Relaxed surfaces of AgS (P63/mmc)

Miller indices refer to the conventional cell with roughly a = 4.3 Å, c = 17.6 Å. A slab's termination, or an adsorbate's site, needn't be the most stable one. Unless it was free, the lattice is the bulk crystal's, which may come from another functional.

A (11-20) slab with O added as an adsorbate (30 Ag, 1 O and 30 S atoms), relaxed in r2SCAN with the first 36 atoms held:
61
Lattice="7.2217 0 0 0 17.6233 0 0 0 22.7389" pbc="T T F"
S 5.652 4.406 5.398
S 1.569 13.217 5.398
S 3.568 1.001 6.12
S 3.568 7.811 6.12
S 3.654 9.813 6.12
S 3.654 16.622 6.12
Ag 5.79 2.143 6.387
Ag 5.79 6.669 6.387
Ag 1.432 10.954 6.387
Ag 1.432 15.481 6.387
Ag 0.47 4.406 6.624
Ag 6.752 13.217 6.624
Ag 4.973 4.406 7.898
Ag 2.249 13.217 7.898
S 0.007 1.029 8.039
S 2.426 4.406 7.976
S 0.007 7.783 8.039
S 7.215 9.841 8.039
S 4.795 13.217 7.976
S 7.215 16.594 8.039
Ag 2.389 1.893 8.094
Ag 2.389 6.918 8.094
Ag 4.832 10.705 8.094
Ag 4.832 15.73 8.094
S 3.611 1.031 10.119
Ag 6.018 1.833 10.119
Ag 1.204 4.406 10.119
S 6.018 4.406 10.119
Ag 6.018 6.979 10.119
S 3.611 7.781 10.119
S 3.611 9.842 10.119
Ag 1.204 10.645 10.119
S 1.204 13.217 10.119
Ag 6.018 13.217 10.119
Ag 1.204 15.79 10.119
S 3.611 16.593 10.119
S 7.042 17.43 11.512
S 4.431 13.305 12.031
Ag 5.219 15.731 12.001
Ag 4.953 10.83 12.094
S 2.55 4.332 12.188
Ag 2.394 6.867 12.168
S 0.052 7.845 12.17
S 0.075 9.903 12.252
Ag 2.819 1.831 12.406
Ag 5.099 4.327 12.395
Ag 1.873 13.412 12.441
S 0.56 0.558 13.259
Ag 6.361 13.344 13.408
Ag 0.621 4.455 13.561
Ag 5.841 6.718 13.797
Ag 1.627 11.003 13.941
Ag 6.09 2.183 14.027
S 3.624 7.838 14.092
S 3.781 9.841 14.065
S 4.339 16.5 14.24
S 4.026 0.867 14.336
O 0.724 17.109 14.289
Ag 2.274 15.309 14.452
S 5.836 4.487 14.842
S 1.05 13.239 14.814

A (11-20) slab (30 Ag and 30 S atoms), relaxed in r2SCAN with the first 36 atoms held:
60
Lattice="7.2217 0 0 0 17.6233 0 0 0 22.7389" pbc="T T F"
S 5.652 4.406 5.398
S 1.569 13.217 5.398
S 3.568 1.001 6.12
S 3.568 7.811 6.12
S 3.654 9.813 6.12
S 3.654 16.622 6.12
Ag 5.79 2.143 6.387
Ag 5.79 6.669 6.387
Ag 1.432 10.954 6.387
Ag 1.432 15.481 6.387
Ag 0.47 4.406 6.624
Ag 6.752 13.217 6.624
Ag 4.973 4.406 7.898
Ag 2.249 13.217 7.898
S 0.007 1.029 8.039
S 2.426 4.406 7.976
S 0.007 7.783 8.039
S 7.215 9.841 8.039
S 4.795 13.217 7.976
S 7.215 16.594 8.039
Ag 2.389 1.893 8.094
Ag 2.389 6.918 8.094
Ag 4.832 10.705 8.094
Ag 4.832 15.73 8.094
S 3.611 1.031 10.119
Ag 6.018 1.833 10.119
Ag 1.204 4.406 10.119
S 6.018 4.406 10.119
Ag 6.018 6.979 10.119
S 3.611 7.781 10.119
S 3.611 9.842 10.119
Ag 1.204 10.645 10.119
S 1.204 13.217 10.119
Ag 6.018 13.217 10.119
Ag 1.204 15.79 10.119
S 3.611 16.593 10.119
S 6.934 17.379 11.465
S 2.754 4.406 12.057
Ag 4.856 10.751 12.12
Ag 5.164 15.732 12.082
Ag 2.333 6.905 12.171
S 7.215 7.831 12.224
S 0.01 9.894 12.218
S 4.711 13.281 12.224
Ag 2.167 13.54 12.33
Ag 2.569 1.927 12.357
Ag 5.278 4.22 12.441
S 0.717 0.356 13.155
Ag 0.828 4.389 13.448
Ag 6.695 13.536 13.526
Ag 1.5 11.161 13.777
Ag 5.699 6.681 13.852
Ag 1.54 15.8 14.016
Ag 6.387 2.05 14.053
S 3.523 7.874 14.124
S 3.658 9.882 14.101
S 4.018 16.635 14.122
S 4.077 1.008 14.18
S 6.073 4.391 14.788
S 1.502 13.479 14.762

A (11-20) slab with OH added as an adsorbate (30 Ag, 1 H, 1 O and 30 S atoms), relaxed in r2SCAN with the first 36 atoms held:
62
Lattice="7.2217 0 0 0 17.6233 0 0 0 22.7389" pbc="T T F"
S 5.652 4.406 5.398
S 1.569 13.217 5.398
S 3.568 1.001 6.12
S 3.568 7.811 6.12
S 3.654 9.813 6.12
S 3.654 16.622 6.12
Ag 5.79 2.143 6.387
Ag 5.79 6.669 6.387
Ag 1.432 10.954 6.387
Ag 1.432 15.481 6.387
Ag 0.47 4.406 6.624
Ag 6.752 13.217 6.624
Ag 4.973 4.406 7.898
Ag 2.249 13.217 7.898
S 0.007 1.029 8.039
S 2.426 4.406 7.976
S 0.007 7.783 8.039
S 7.215 9.841 8.039
S 4.795 13.217 7.976
S 7.215 16.594 8.039
Ag 2.389 1.893 8.094
Ag 2.389 6.918 8.094
Ag 4.832 10.705 8.094
Ag 4.832 15.73 8.094
S 3.611 1.031 10.119
Ag 6.018 1.833 10.119
Ag 1.204 4.406 10.119
S 6.018 4.406 10.119
Ag 6.018 6.979 10.119
S 3.611 7.781 10.119
S 3.611 9.842 10.119
Ag 1.204 10.645 10.119
S 1.204 13.217 10.119
Ag 6.018 13.217 10.119
Ag 1.204 15.79 10.119
S 3.611 16.593 10.119
Ag 2.268 1.956 12.046
S 7.219 0.959 12.136
Ag 2.371 6.945 12.148
S 7.208 7.778 12.204
S 7.193 9.836 12.193
Ag 4.83 10.777 12.162
S 4.698 13.294 12.203
S 7.127 16.515 12.178
S 2.484 4.428 12.257
Ag 5.03 4.374 12.366
Ag 2.161 13.239 12.382
Ag 4.639 15.845 12.394
Ag 0.541 4.432 13.636
Ag 6.651 13.219 13.565
Ag 5.998 2.156 13.847
Ag 5.775 6.66 13.874
Ag 1.4 10.936 13.86
Ag 1.348 15.502 13.895
S 3.611 1.027 14.071
S 3.562 7.827 14.124
S 3.646 9.833 14.12
S 3.505 16.669 14.486
S 1.446 13.197 14.838
S 5.702 4.373 14.863
O 2.807 1.823 15.277
H 3.455 2.119 15.933

A (11-20) slab with OH added as an adsorbate (30 Ag, 1 H, 1 O and 30 S atoms), relaxed in r2SCAN with the first 36 atoms held:
62
Lattice="7.2217 0 0 0 17.6233 0 0 0 22.7389" pbc="T T F"
S 5.652 4.406 5.398
S 1.569 13.217 5.398
S 3.568 1.001 6.12
S 3.568 7.811 6.12
S 3.654 9.813 6.12
S 3.654 16.622 6.12
Ag 5.79 2.143 6.387
Ag 5.79 6.669 6.387
Ag 1.432 10.954 6.387
Ag 1.432 15.481 6.387
Ag 0.47 4.406 6.624
Ag 6.752 13.217 6.624
Ag 4.973 4.406 7.898
Ag 2.249 13.217 7.898
S 0.007 1.029 8.039
S 2.426 4.406 7.976
S 0.007 7.783 8.039
S 7.215 9.841 8.039
S 4.795 13.217 7.976
S 7.215 16.594 8.039
Ag 2.389 1.893 8.094
Ag 2.389 6.918 8.094
Ag 4.832 10.705 8.094
Ag 4.832 15.73 8.094
S 3.611 1.031 10.119
Ag 6.018 1.833 10.119
Ag 1.204 4.406 10.119
S 6.018 4.406 10.119
Ag 6.018 6.979 10.119
S 3.611 7.781 10.119
S 3.611 9.842 10.119
Ag 1.204 10.645 10.119
S 1.204 13.217 10.119
Ag 6.018 13.217 10.119
Ag 1.204 15.79 10.119
S 3.611 16.593 10.119
Ag 2.277 1.981 12.023
S 0.021 0.955 12.113
Ag 2.366 6.964 12.148
S 7.195 7.784 12.213
S 7.183 9.843 12.195
Ag 4.821 10.792 12.159
S 4.706 13.311 12.208
S 7.136 16.516 12.189
S 2.452 4.448 12.279
Ag 5.005 4.378 12.353
Ag 2.167 13.263 12.377
Ag 4.631 15.86 12.413
Ag 6.662 13.246 13.568
Ag 0.511 4.464 13.656
Ag 6.049 2.174 13.813
Ag 1.399 10.957 13.847
Ag 5.745 6.66 13.874
Ag 1.387 15.533 13.907
S 3.643 1.076 14.028
S 3.543 7.847 14.131
S 3.643 9.853 14.124
S 3.522 16.739 14.502
S 1.461 13.22 14.833
S 5.655 4.36 14.865
O 2.951 1.911 15.276
H 3.64 2.482 15.656

A (11-20) slab (30 Ag and 30 S atoms), relaxed in r2SCAN with the first 36 atoms held:
60
Lattice="7.2217 0 0 0 17.6233 0 0 0 22.7389" pbc="T T F"
S 5.652 4.406 5.398
S 1.569 13.217 5.398
S 3.568 1.001 6.12
S 3.568 7.811 6.12
S 3.654 9.813 6.12
S 3.654 16.622 6.12
Ag 5.79 2.143 6.387
Ag 5.79 6.669 6.387
Ag 1.432 10.954 6.387
Ag 1.432 15.481 6.387
Ag 0.47 4.406 6.624
Ag 6.752 13.217 6.624
Ag 4.973 4.406 7.898
Ag 2.249 13.217 7.898
S 0.007 1.029 8.039
S 2.426 4.406 7.976
S 0.007 7.783 8.039
S 7.215 9.841 8.039
S 4.795 13.217 7.976
S 7.215 16.594 8.039
Ag 2.389 1.893 8.094
Ag 2.389 6.918 8.094
Ag 4.832 10.705 8.094
Ag 4.832 15.73 8.094
S 3.611 1.031 10.119
Ag 6.018 1.833 10.119
Ag 1.204 4.406 10.119
S 6.018 4.406 10.119
Ag 6.018 6.979 10.119
S 3.611 7.781 10.119
S 3.611 9.842 10.119
Ag 1.204 10.645 10.119
S 1.204 13.217 10.119
Ag 6.018 13.217 10.119
Ag 1.204 15.79 10.119
S 3.611 16.593 10.119
S 0.006 1.027 12.2
Ag 2.391 1.891 12.151
Ag 2.391 6.921 12.151
S 0.006 7.781 12.202
S 7.216 9.839 12.201
Ag 4.834 10.704 12.151
Ag 4.831 15.733 12.151
S 7.215 16.593 12.203
S 2.436 4.406 12.257
Ag 4.983 4.407 12.345
S 4.77 13.218 12.25
Ag 2.224 13.22 12.35
Ag 0.477 4.406 13.609
Ag 6.73 13.219 13.602
Ag 5.788 2.139 13.852
Ag 5.787 6.672 13.857
Ag 1.43 10.949 13.857
Ag 1.432 15.487 13.862
S 3.565 1.003 14.131
S 3.565 7.812 14.13
S 3.655 9.815 14.129
S 3.655 16.623 14.131
S 5.662 4.405 14.839
S 1.541 13.217 14.84
